Relaxed structures: F-43m GaSb(110) on F-43m DyNiSb(110)

1 cell of GaSb(110) on 1 of DyNiSb(110), with [1-10] along [1-10]; the film is strained by +3.0% and +3.0% in the plane and −1.5% along its normal. The learned potential PET-MAD placed the film on the substrate, for up to three pairs of terminations. DFT then relaxed up to 6 Å on each side of the interface, with the rest of the substrate held and the rest of the film rigid, and the same atoms of each slab alone.

The interface (10 Dy, 11 Ga, 10 Ni and 21 Sb atoms), relaxed in r2SCAN+rVV10:
52
Lattice="4.4503 0 0 0 6.2937 0 0 0 57.6" pbc="T T F"
Sb 2.225 0.064 6.874
Dy 2.222 3.194 6.933
Ni 4.447 1.507 7.126
Sb 4.448 3.159 9.165
Ni 2.225 4.696 9.182
Dy 0 6.29 9.188
Sb 2.225 0 11.419
Ni 0 1.573 11.419
Dy 2.225 3.147 11.419
Dy 0 0 13.644
Sb 0 3.147 13.644
Ni 2.225 4.72 13.644
Sb 2.225 0 15.869
Ni 0 1.573 15.869
Dy 2.225 3.147 15.869
Dy 0 0 18.094
Sb 0 3.147 18.094
Ni 2.225 4.72 18.094
Sb 2.225 0 20.319
Ni 0 1.573 20.319
Dy 2.225 3.147 20.319
Dy 0 0.004 22.537
Sb 0 3.153 22.545
Ni 2.226 4.724 22.545
Sb 2.226 0.002 24.749
Ni 0.001 1.583 24.761
Dy 2.226 3.148 24.785
Dy 0.001 0.033 26.939
Sb 0.001 3.231 27.006
Ni 2.226 4.77 26.97
Sb 2.226 6.256 29.152
Ga 0.001 1.72 29.306
Sb 0 3.27 31.41
Ga 2.225 4.797 31.356
Sb 2.224 0.093 33.496
Ga 4.45 1.626 33.511
Sb 4.449 3.245 35.63
Ga 2.225 4.784 35.63
Sb 2.224 0.098 37.757
Ga 0 1.637 37.757
Sb 4.449 3.245 39.884
Ga 2.225 4.784 39.884
Sb 2.224 0.098 42.011
Ga 0 1.637 42.011
Sb 4.449 3.245 44.138
Ga 2.225 4.784 44.138
Sb 2.227 0.083 46.275
Ga 0.003 1.63 46.262
Sb 0.003 3.277 48.377
Ga 2.23 4.813 48.466
Ga 4.446 1.196 49.989
Sb 2.221 6.218 50.738

The strained slab of F-43m GaSb(110) alone (11 Ga and 11 Sb atoms), relaxed in r2SCAN+rVV10:
22
Lattice="4.4503 0 0 0 6.2937 0 0 0 35.84" pbc="T T F"
Sb 2.217 6.225 7.066
Ga 4.442 1.203 7.815
Ga 2.226 4.82 9.338
Sb 4.449 3.284 9.426
Sb 2.223 0.09 11.529
Ga 0 1.638 11.542
Sb 4.445 3.252 13.666
Ga 2.221 4.791 13.666
Sb 2.22 0.106 15.793
Ga 4.446 1.645 15.793
Sb 4.445 3.252 17.92
Ga 2.221 4.791 17.92
Sb 2.22 0.106 20.047
Ga 4.446 1.645 20.047
Sb 4.445 3.252 22.174
Ga 2.221 4.791 22.174
Sb 2.223 0.09 24.311
Ga 4.45 1.638 24.298
Sb 4.449 3.284 26.413
Ga 2.226 4.82 26.502
Ga 4.442 1.203 28.025
Sb 2.217 6.225 28.774
